Relaxed structures: C2/c Cu6Sn5(110) on I4/mmm MoSi2(101)

2 cells of Cu6Sn5(110) on 9 of MoSi2(101), with [001] along [010]; the film is strained by −2.3% and −2.7% in the plane and +2.5% along its normal. The learned potential PET-MAD placed the film on the substrate, for up to three pairs of terminations. DFT then relaxed up to 6 Å on each side of the interface, with the rest of the substrate held and the rest of the film rigid, and the same atoms of each slab alone.

The strained slab of C2/c Cu6Sn5(110) alone (48 Cu and 40 Sn atoms), relaxed in r2SCAN+rVV10:
88
Lattice="-9.5937 0 0 1.599 -12.6693 0 0 0 25.6" pbc="T T F"
Sn -3.338 -0.791 6.869
Sn -2.59 -7.37 7.218
Sn -1.739 -4.253 7.189
Cu 1.069 -9.811 7.373
Sn 1.455 -12.288 7.501
Sn -8.515 -5.475 7.921
Sn -1.347 -10.292 7.956
Cu -6.25 -10.62 8.079
Cu -1.153 -1.769 8.243
Cu -3.291 -11.861 8.337
Cu -0.228 -7.902 8.298
Cu -4.869 -7.682 8.333
Cu -5.569 -1.515 8.313
Cu -3.824 -5.357 8.479
Sn -8.079 -2.212 8.636
Cu -3.328 -2.713 8.683
Sn -7.281 -8.418 9.024
Cu -5.451 -12.491 9.424
Cu -0.706 -12.496 9.399
Cu -1.46 -6.067 9.398
Cu -6.266 -6.079 9.479
Cu -0.427 -3.748 9.525
Sn -4.323 -9.872 9.638
Sn -5.388 -3.695 9.752
Cu -9.44 -0.328 10.163
Cu -8.718 -6.678 10.379
Cu -6.799 -10.69 10.547
Cu -7.731 -4.384 10.54
Cu -2.025 -10.762 10.645
Sn -3.862 -6.833 10.65
Cu -2.81 -4.362 10.638
Sn -4.699 -0.518 10.644
Sn -1.055 -8.349 10.85
Sn -1.857 -1.923 10.975
Cu -8.866 -2.459 11.549
Sn 0.366 -11.204 11.597
Cu -8.054 -8.821 11.631
Sn -0.499 -4.897 11.803
Cu -3.326 -9.064 11.999
Cu -4.147 -2.743 11.993
Sn -7.585 -0.142 12.087
Sn -6.778 -6.456 12.155
Sn -5.866 -9.673 12.797
Sn -6.666 -3.339 12.797
Cu 0.284 -7.079 12.927
Cu -0.515 -0.744 12.927
Cu -4.528 -7.292 13.236
Cu -5.327 -0.958 13.236
Sn -2.526 -11.278 13.25
Sn -3.326 -4.944 13.25
Sn -1.951 -7.765 14.154
Sn -2.75 -1.431 14.154
Cu -0.165 -11.704 14.323
Sn 0.878 -9.239 14.281
Cu -0.965 -5.37 14.323
Sn 0.078 -2.905 14.281
Cu -4.914 -11.734 14.378
Cu -5.713 -5.399 14.378
Cu -3.914 -9.429 14.547
Cu -4.713 -3.094 14.547
Sn -7.338 -12.497 15.145
Sn -8.138 -6.163 15.145
Cu -6.336 -10.045 15.491
Cu -7.136 -3.71 15.491
Cu -1.519 -10.076 15.578
Cu -2.319 -3.741 15.578
Sn -5.335 -7.554 15.847
Sn -6.135 -1.219 15.847
Cu 0.863 -10.614 16.488
Cu 0.064 -4.279 16.488
Cu -7.745 -8.323 16.611
Cu -8.545 -1.989 16.611
Cu -2.836 -8.327 16.652
Cu -3.635 -1.992 16.652
Sn -4.043 -10.635 16.955
Sn -4.842 -4.3 16.955
Sn -0.965 -12.314 17.081
Sn -1.764 -5.98 17.081
Cu -8.785 -6.343 17.755
Cu -9.584 -0.009 17.755
Sn -0.502 -8.758 17.933
Cu -4.133 -6.588 17.873
Sn -1.302 -2.424 17.933
Cu -4.932 -0.254 17.873
Sn -6.782 -10.329 18.309
Sn -7.582 -3.994 18.309
Sn -6.503 -7.226 18.764
Sn -7.302 -0.891 18.764

The interface (48 Cu, 36 Mo, 72 Si and 40 Sn atoms), relaxed in r2SCAN+rVV10:
196
Lattice="-9.5937 0 0 1.599 -12.6693 0 0 0 38.4" pbc="T T F"
Si -6.395 -9.593 7.47
Si -3.197 -9.593 7.47
Si 0 -9.593 7.47
Si -7.994 -5.37 7.47
Si -4.796 -5.37 7.47
Si -1.599 -5.37 7.47
Si -6.395 -1.147 7.47
Si -3.197 -1.147 7.47
Si 0 -1.147 7.47
Mo -6.394 -12.027 8.366
Mo -3.196 -12.027 8.366
Mo 0.002 -12.027 8.366
Mo -7.993 -7.804 8.366
Mo -4.795 -7.804 8.366
Mo -1.597 -7.804 8.366
Mo -6.394 -3.581 8.366
Mo -3.196 -3.581 8.366
Mo 0.002 -3.581 8.366
Si -7.993 -10.259 9.272
Si -4.795 -10.259 9.272
Si -1.597 -10.259 9.272
Si -6.394 -6.036 9.272
Si -3.196 -6.036 9.272
Si 0.002 -6.036 9.272
Si -7.993 -1.813 9.272
Si -4.795 -1.813 9.272
Si -1.597 -1.813 9.272
Si -4.796 -12.665 10.245
Si -1.599 -12.665 10.245
Si 1.599 -12.665 10.245
Si -6.396 -8.442 10.245
Si -3.198 -8.442 10.245
Si 0 -8.442 10.245
Si -7.994 -4.218 10.245
Si -4.797 -4.218 10.245
Si -1.599 -4.218 10.245
Mo -6.396 -10.874 11.267
Mo -3.198 -10.874 11.267
Mo 0 -10.874 11.267
Mo -7.995 -6.651 11.267
Mo -4.797 -6.651 11.267
Mo -1.599 -6.651 11.267
Mo -6.396 -2.428 11.267
Mo -3.198 -2.428 11.267
Mo 0 -2.428 11.267
Si -7.995 -9.071 12.237
Si -4.797 -9.071 12.237
Si -1.599 -9.071 12.237
Si -6.396 -4.848 12.237
Si -3.198 -4.848 12.237
Si 0 -4.848 12.237
Si -7.995 -0.625 12.237
Si -4.797 -0.625 12.237
Si -1.599 -0.625 12.237
Si -7.996 -11.469 13.213
Si -4.792 -11.475 13.209
Si -1.597 -11.474 13.217
Si -6.391 -7.25 13.215
Si -3.195 -7.252 13.219
Si -0.004 -7.252 13.217
Si -7.992 -3.031 13.21
Si -4.791 -3.028 13.216
Si -1.606 -3.033 13.21
Mo -6.389 -9.673 14.182
Mo -3.193 -9.671 14.207
Mo -0.004 -9.676 14.192
Mo -7.992 -5.457 14.179
Mo -1.61 -5.461 14.194
Mo -4.785 -5.447 14.205
Mo -6.388 -1.232 14.18
Mo -3.202 -1.231 14.193
Mo -0.001 -1.228 14.172
Si -6.387 -12.093 15.184
Si -3.202 -12.109 15.202
Si -0.002 -12.095 15.206
Si -7.993 -7.877 15.195
Si -4.779 -7.867 15.214
Si -1.608 -7.881 15.236
Si -3.208 -3.66 15.229
Si -0.01 -3.662 15.178
Si -6.373 -3.647 15.191
Si -4.773 -10.277 16.146
Si -8.015 -1.827 16.123
Si -1.58 -1.846 16.12
Si -7.992 -10.276 16.161
Si -1.605 -10.274 16.191
Si -3.198 -6.059 16.241
Si -0.053 -6.069 16.154
Si -6.352 -6.046 16.154
Si -4.788 -1.833 16.213
Mo -8.008 -4.272 17.023
Mo -6.38 -8.489 17.073
Mo 0.008 -8.506 17.108
Mo -1.591 -4.285 17.098
Mo -6.416 -0.056 17.076
Mo -3.173 -0.059 17.115
Mo 0.003 -0.03 17.081
Mo -3.218 -8.504 17.177
Mo -4.817 -4.258 17.175
Si -7.988 -6.727 17.842
Si -6.497 -2.509 17.931
Si -3.233 -11.054 17.998
Si -6.314 -10.908 17.951
Si 0.011 -10.943 18.004
Si -3.104 -2.489 18.018
Si 0.003 -2.481 17.985
Si -1.623 -6.767 18.128
Si -4.832 -6.722 18.104
Cu -1.619 -0.926 19.174
Cu -1.491 -11.593 19.648
Cu 0.207 -7.364 19.587
Sn -8.53 -4.787 19.688
Cu -1.486 -3.294 19.666
Cu -4.943 -11.557 19.876
Sn -6.914 -8.303 19.896
Sn -7.726 -12.029 19.969
Cu 0.14 -9.722 20.048
Sn -3.436 -9.292 20.038
Cu -5.861 -5.649 20.059
Cu -1.353 -5.624 20.207
Sn -4.663 -3.26 20.168
Sn -7.208 -1.483 20.283
Sn -3.606 -6.456 21.095
Sn -4.549 -0.268 21.186
Cu -6.45 -10.287 21.536
Cu -7.119 -3.85 21.6
Cu -1.673 -10.323 21.692
Cu -2.539 -4.043 21.713
Sn -1.362 -1.547 21.766
Sn -0.662 -7.759 21.924
Cu -4.103 -10.788 22.308
Cu -4.864 -4.5 22.522
Sn -0.097 -4.542 22.596
Sn 0.65 -10.924 22.668
Cu -7.807 -8.541 22.72
Cu -3.046 -8.502 22.7
Cu -3.763 -2.176 22.75
Cu -8.556 -2.143 22.765
Sn -6.78 -6.165 22.899
Sn -5.993 -12.391 23.134
Sn -5.436 -8.957 23.77
Cu -4.237 -6.596 23.785
Sn -6.225 -2.611 23.817
Cu -5.034 -0.25 23.808
Cu -0.35 -0.464 24.032
Cu 0.536 -6.75 24.066
Sn -2.168 -10.564 24.278
Sn -2.935 -4.228 24.322
Sn -2.024 -7.408 24.925
Sn -2.823 -1.073 24.925
Cu -4.668 -11.147 25.054
Cu -5.467 -4.813 25.054
Cu 0.114 -11.361 25.363
Sn -8.278 -9.012 25.377
Cu -0.686 -5.027 25.363
Sn -9.077 -2.678 25.377
Sn -6.916 -11.848 26.233
Sn -7.716 -5.513 26.233
Sn -4.852 -6.972 26.38
Sn -5.652 -0.637 26.38
Cu -5.922 -9.455 26.457
Cu -1.07 -9.477 26.523
Cu -6.721 -3.12 26.457
Cu -1.87 -3.142 26.523
Cu -0.078 -7.169 26.686
Cu -0.878 -0.834 26.686
Sn -3.491 -10.259 27.283
Sn -4.291 -3.924 27.283
Cu -2.49 -7.791 27.632
Cu -3.29 -1.457 27.632
Cu -7.244 -7.775 27.68
Cu -8.043 -1.441 27.68
Sn -0.705 -11.635 27.978
Sn -1.504 -5.3 27.978
Cu -4.856 -8.373 28.528
Cu -5.656 -2.038 28.528
Cu -7.799 -12.399 28.772
Cu -3.115 -12.408 28.756
Cu -8.598 -6.064 28.772
Cu -3.914 -6.073 28.756
Sn -0.182 -8.394 29.091
Sn -0.981 -2.06 29.091
Sn -6.778 -10.037 29.201
Sn -7.577 -3.703 29.201
Cu -4.145 -10.464 29.925
Cu -4.945 -4.129 29.925
Cu 0.484 -10.698 30.03
Cu -0.316 -4.363 30.03
Sn -6.299 -6.457 30.054
Sn -7.099 -0.122 30.054
Sn -2.894 -8.044 30.475
Sn -3.693 -1.709 30.475
Sn -1.859 -11.302 30.921
Sn -2.659 -4.968 30.921
Cu -5.41 -8.65 30.957
Cu -6.21 -2.316 30.957

The strained slab of C2/c Cu6Sn5(110) alone (48 Cu and 40 Sn atoms), relaxed in r2SCAN+rVV10:
88
Lattice="-9.5937 0 0 1.599 -12.6693 0 0 0 25.6" pbc="T T F"
Sn -7.435 -11.312 6.997
Sn -8.235 -4.978 6.997
Cu 0.396 -7.346 7.225
Cu -0.403 -1.012 7.225
Sn -3.955 -9.369 7.854
Sn -6.744 -7.934 7.9
Sn -4.756 -3.034 7.854
Sn -7.544 -1.6 7.9
Cu -0.208 -11.837 8.109
Cu -1.008 -5.502 8.109
Cu -5.126 -11.833 8.153
Cu -5.926 -5.498 8.153
Cu 0.75 -9.522 8.272
Cu -0.05 -3.188 8.272
Sn -2.669 -12.646 8.688
Sn -3.468 -6.312 8.688
Cu -1.6 -10.172 9.255
Cu -6.42 -10.139 9.329
Cu -7.22 -3.804 9.329
Cu -2.4 -3.837 9.255
Sn -0.626 -7.687 9.575
Sn -1.425 -1.352 9.575
Cu -4.002 -10.745 10.167
Cu -4.801 -4.41 10.167
Cu -3.01 -8.419 10.346
Cu -3.81 -2.084 10.346
Sn 0.762 -10.929 10.455
Cu -7.795 -8.46 10.505
Sn -0.037 -4.595 10.455
Cu -8.594 -2.125 10.505
Sn -5.962 -12.41 10.693
Sn -6.761 -6.075 10.693
Sn -5.386 -8.875 11.496
Cu -4.184 -6.513 11.455
Sn -6.185 -2.54 11.496
Cu -4.983 -0.178 11.455
Cu 0.538 -6.761 11.825
Cu -0.262 -0.427 11.825
Sn -2.101 -10.505 11.947
Sn -2.9 -4.17 11.947
Sn -2.009 -7.379 12.622
Sn -2.808 -1.045 12.622
Cu -4.652 -11.119 12.751
Cu -5.452 -4.784 12.751
Cu 0.129 -11.333 13.061
Sn -8.262 -8.984 13.075
Cu -0.67 -4.998 13.061
Sn -9.062 -2.649 13.075
Sn -6.901 -11.819 13.931
Sn -7.701 -5.485 13.931
Sn -4.837 -6.943 14.077
Sn -5.636 -0.609 14.077
Cu -5.907 -9.426 14.154
Cu -1.055 -9.448 14.22
Cu -6.706 -3.092 14.154
Cu -1.855 -3.113 14.22
Cu -0.063 -7.14 14.383
Cu -0.863 -0.806 14.383
Sn -3.476 -10.23 14.98
Sn -4.276 -3.896 14.98
Cu -2.475 -7.763 15.33
Cu -3.275 -1.428 15.33
Cu -7.229 -7.747 15.377
Cu -8.028 -1.412 15.377
Sn -0.689 -11.607 15.675
Sn -1.489 -5.272 15.675
Cu -4.841 -8.344 16.225
Cu -5.641 -2.009 16.225
Cu -7.784 -12.371 16.47
Cu -3.099 -12.379 16.454
Cu -8.583 -6.036 16.47
Cu -3.899 -6.044 16.454
Sn -0.166 -8.366 16.789
Sn -0.966 -2.031 16.789
Sn -6.762 -10.009 16.899
Sn -7.562 -3.674 16.899
Cu -4.13 -10.435 17.623
Cu -4.929 -4.101 17.623
Cu 0.499 -10.669 17.727
Cu -0.3 -4.335 17.727
Sn -6.284 -6.428 17.752
Sn -7.084 -0.094 17.752
Sn -2.879 -8.015 18.172
Sn -3.678 -1.681 18.172
Sn -1.844 -11.274 18.618
Sn -2.643 -4.939 18.618
Cu -5.395 -8.622 18.655
Cu -6.194 -2.287 18.655

The interface (48 Cu, 36 Mo, 72 Si and 40 Sn atoms), relaxed in r2SCAN+rVV10:
196
Lattice="-9.5937 0 0 1.599 -12.6693 0 0 0 38.4" pbc="T T F"
Si -6.395 -9.593 7.457
Si -3.197 -9.593 7.457
Si 0 -9.593 7.457
Si -7.994 -5.37 7.457
Si -4.796 -5.37 7.457
Si -1.599 -5.37 7.457
Si -6.395 -1.147 7.457
Si -3.197 -1.147 7.457
Si 0 -1.147 7.457
Mo -6.394 -12.027 8.354
Mo -3.196 -12.027 8.354
Mo 0.002 -12.027 8.354
Mo -7.993 -7.804 8.354
Mo -4.795 -7.804 8.354
Mo -1.597 -7.804 8.354
Mo -6.394 -3.581 8.354
Mo -3.196 -3.581 8.354
Mo 0.002 -3.581 8.354
Si -7.993 -10.259 9.26
Si -4.795 -10.259 9.26
Si -1.597 -10.259 9.26
Si -6.394 -6.036 9.26
Si -3.196 -6.036 9.26
Si 0.002 -6.036 9.26
Si -7.993 -1.813 9.26
Si -4.795 -1.813 9.26
Si -1.597 -1.813 9.26
Si -4.796 -12.665 10.233
Si -1.599 -12.665 10.233
Si 1.599 -12.665 10.233
Si -6.396 -8.442 10.233
Si -3.198 -8.442 10.233
Si 0 -8.442 10.233
Si -7.994 -4.218 10.233
Si -4.797 -4.218 10.233
Si -1.599 -4.218 10.233
Mo -6.396 -10.874 11.254
Mo -3.198 -10.874 11.254
Mo 0 -10.874 11.254
Mo -7.995 -6.651 11.254
Mo -4.797 -6.651 11.254
Mo -1.599 -6.651 11.254
Mo -6.396 -2.428 11.254
Mo -3.198 -2.428 11.254
Mo 0 -2.428 11.254
Si -7.995 -9.071 12.225
Si -4.797 -9.071 12.225
Si -1.599 -9.071 12.225
Si -6.396 -4.848 12.225
Si -3.198 -4.848 12.225
Si 0 -4.848 12.225
Si -7.995 -0.625 12.225
Si -4.797 -0.625 12.225
Si -1.599 -0.625 12.225
Si -8.002 -11.472 13.206
Si -4.797 -11.472 13.196
Si -1.591 -11.477 13.2
Si -3.189 -7.252 13.196
Si -0.007 -7.256 13.2
Si -6.4 -7.247 13.199
Si -8.007 -3.024 13.197
Si -4.79 -3.028 13.193
Si -1.596 -3.026 13.202
Mo -6.399 -9.68 14.168
Mo -3.183 -9.683 14.171
Mo -0.008 -9.679 14.202
Mo -4.788 -5.453 14.159
Mo -1.598 -5.452 14.19
Mo -8.014 -5.449 14.176
Mo -6.4 -1.221 14.168
Mo -3.187 -1.225 14.188
Mo -0.012 -1.223 14.194
Si -6.404 -3.666 15.145
Si -6.414 -12.096 15.189
Si -3.177 -12.101 15.188
Si -0.003 -12.106 15.227
Si -8.023 -7.875 15.177
Si -4.775 -7.868 15.159
Si -1.598 -7.886 15.223
Si -3.171 -3.66 15.194
Si -0.029 -3.646 15.207
Si -4.739 -10.263 16.1
Si -6.411 -6.061 16.113
Si -8.004 -1.832 16.121
Si -4.783 -1.843 16.07
Si -8.019 -10.267 16.185
Si -1.626 -10.282 16.19
Si -3.144 -6.064 16.154
Si -0.068 -6.045 16.171
Si -1.612 -1.82 16.22
Mo -6.394 -8.472 16.998
Mo -4.791 -4.314 17.024
Mo -3.204 -8.502 17.094
Mo -7.997 -4.264 17.064
Mo -6.375 -0.089 17.078
Mo -9.573 -0.037 17.137
Mo -0.034 -8.491 17.152
Mo -1.611 -4.245 17.176
Mo -3.256 -0.072 17.175
Si -6.322 -2.602 17.809
Si -6.263 -10.895 17.855
Si -8.073 -6.72 17.893
Si -4.754 -6.73 17.87
Si -0.066 -11 17.984
Si -3.326 -2.553 17.981
Si 0.033 -2.495 17.996
Si -3.267 -10.927 18.08
Si -1.645 -6.738 18.193
Cu -4.915 -1.318 19.326
Sn -7.462 -0.957 19.613
Sn -6.592 -8.102 19.667
Cu -3.93 -7.569 19.848
Sn -7.69 -4.839 19.836
Cu 0.451 -7.189 20.02
Sn -4.77 -4.95 20.023
Cu -0.343 -1.053 19.982
Sn -7.346 -11.196 20.114
Sn -0.684 -9.536 20.142
Sn -1.511 -3.444 20.08
Sn -2.82 -0.388 20.325
Sn -4.137 -11.491 21.102
Sn -1.947 -6.717 21.16
Cu -3.818 -2.788 21.242
Cu -8.648 -2.749 21.363
Cu -7.991 -9.123 21.544
Cu -2.915 -9.135 21.459
Cu -0.014 -5.082 21.577
Cu 0.401 -11.603 21.7
Sn -6.131 -1.984 22.127
Sn -5.284 -8.24 22.225
Cu -1.77 -10.998 22.52
Cu -2.411 -4.441 22.481
Cu -6.437 -10.738 22.642
Cu -7.253 -4.432 22.552
Sn -8.297 -6.941 22.9
Sn -9.17 -0.641 22.886
Cu -4.856 -3.948 23.336
Cu -4.037 -10.261 23.496
Cu -5.121 -12.581 23.629
Cu -5.917 -6.19 23.702
Sn 0.74 -10.09 23.819
Cu -1.1 -6.164 23.761
Sn -0.036 -3.687 23.796
Cu -0.33 -12.523 23.873
Sn -2.938 -2.244 23.873
Sn -2.078 -8.607 23.988
Sn -3.49 -5.707 24.728
Sn -2.714 -12.126 24.81
Cu -4.653 -8.09 24.828
Cu -5.494 -1.808 24.796
Cu 0.161 -7.89 25.135
Cu -0.639 -1.555 25.135
Sn -5.988 -10.477 25.263
Sn -6.788 -4.142 25.263
Sn -6.884 -7.261 25.926
Sn -7.683 -0.926 25.926
Cu -3.446 -9.87 26.072
Cu -4.245 -3.535 26.072
Sn 0.189 -11.983 26.389
Cu -8.19 -9.625 26.431
Sn -0.611 -5.649 26.389
Cu -8.989 -3.291 26.431
Sn -1.171 -9.185 27.259
Sn -1.97 -2.851 27.259
Cu -2.186 -11.554 27.437
Sn -3.992 -7.676 27.407
Cu -2.986 -5.22 27.437
Sn -4.792 -1.341 27.407
Cu -7.04 -11.53 27.546
Cu -7.84 -5.195 27.546
Cu 0.772 -7.51 27.682
Cu -0.027 -1.176 27.682
Sn -4.641 -10.776 28.318
Sn -5.441 -4.441 28.318
Cu -6.377 -6.9 28.613
Cu -1.595 -6.903 28.637
Cu -7.177 -0.565 28.613
Cu -2.395 -0.568 28.637
Sn -7.345 -9.321 29.071
Sn -8.145 -2.986 29.071
Cu -3.294 -12.637 29.625
Cu -4.093 -6.303 29.625
Cu -0.325 -8.668 29.806
Cu -4.956 -8.567 29.753
Cu -1.125 -2.333 29.806
Cu -5.755 -2.233 29.753
Sn -1.327 -11.088 30.127
Sn -8.599 -6.409 30.104
Sn -2.126 -4.753 30.127
Sn -9.399 -0.074 30.104
Cu -3.731 -10.427 30.71
Cu -4.531 -4.092 30.71
Cu 0.979 -10.497 30.865
Cu 0.179 -4.162 30.865
Sn -2.631 -8.064 30.991
Sn -3.43 -1.729 30.991

The strained slab of C2/c Cu6Sn5(110) alone (48 Cu and 40 Sn atoms), relaxed in r2SCAN+rVV10:
88
Lattice="-9.5937 0 0 1.599 -12.6693 0 0 0 25.6" pbc="T T F"
Sn -6.626 -8.036 6.956
Sn -7.428 -1.699 6.956
Sn -6.929 -11.101 7.438
Sn -7.731 -4.766 7.435
Sn -0.656 -9.495 7.809
Sn -1.454 -3.161 7.805
Cu -4.276 -7.351 7.872
Cu -5.075 -1.018 7.87
Cu 0.671 -7.111 7.971
Cu -0.129 -0.775 7.972
Sn -1.925 -6.74 8.703
Sn -2.724 -0.408 8.702
Sn -4.198 -11.402 8.765
Sn -4.997 -5.062 8.757
Cu -7.905 -9.082 9.101
Cu -3.003 -9.09 9.095
Cu -3.8 -2.756 9.095
Cu -8.704 -2.747 9.102
Cu 0.694 -11.377 9.235
Cu -0.104 -5.041 9.235
Sn -5.506 -8.317 9.883
Sn -6.305 -1.981 9.883
Cu -6.507 -10.8 10.222
Cu -1.669 -10.821 10.16
Cu -7.305 -4.466 10.219
Cu -2.462 -4.483 10.161
Sn -8.324 -6.931 10.582
Sn -9.124 -0.597 10.582
Cu -4.067 -10.208 11.162
Cu -4.867 -3.875 11.16
Cu -5.105 -12.497 11.355
Cu -0.331 -12.465 11.425
Cu -5.905 -6.162 11.355
Cu -1.13 -6.13 11.426
Sn 0.733 -10.011 11.46
Sn -0.064 -3.677 11.46
Sn -2.104 -8.537 11.584
Sn -2.904 -2.203 11.585
Sn -2.697 -12.059 12.455
Cu -4.69 -8.077 12.46
Sn -3.496 -5.724 12.455
Cu -5.489 -1.743 12.46
Cu 0.122 -7.851 12.798
Cu -0.678 -1.516 12.798
Sn -6.027 -10.438 12.926
Sn -6.827 -4.104 12.926
Sn -6.923 -7.222 13.588
Sn -7.722 -0.888 13.588
Cu -3.485 -9.832 13.734
Cu -4.284 -3.497 13.734
Sn 0.15 -11.945 14.052
Cu -8.229 -9.587 14.094
Sn -0.65 -5.61 14.052
Cu -9.028 -3.252 14.094
Sn -1.21 -9.147 14.922
Sn -2.009 -2.812 14.922
Cu -2.225 -11.516 15.1
Sn -4.031 -7.638 15.07
Cu -3.025 -5.181 15.1
Sn -4.831 -1.303 15.07
Cu -7.079 -11.492 15.209
Cu -7.879 -5.157 15.209
Cu 0.733 -7.472 15.345
Cu -0.066 -1.137 15.345
Sn -4.68 -10.737 15.981
Sn -5.48 -4.403 15.981
Cu -6.416 -6.861 16.276
Cu -1.634 -6.864 16.3
Cu -7.216 -0.527 16.276
Cu -2.434 -0.53 16.3
Sn -7.384 -9.282 16.734
Sn -8.183 -2.948 16.734
Cu -3.333 -12.599 17.287
Cu -4.132 -6.264 17.287
Cu -4.995 -8.529 17.415
Cu -5.794 -2.194 17.415
Cu -0.364 -8.629 17.469
Cu -1.164 -2.295 17.469
Sn -1.365 -11.049 17.79
Sn -8.638 -6.37 17.766
Sn -2.165 -4.715 17.79
Sn -9.438 -0.036 17.766
Cu -3.77 -10.388 18.372
Cu -4.57 -4.053 18.372
Cu 0.94 -10.458 18.527
Cu 0.14 -4.123 18.527
Sn -2.67 -8.025 18.654
Sn -3.469 -1.69 18.654
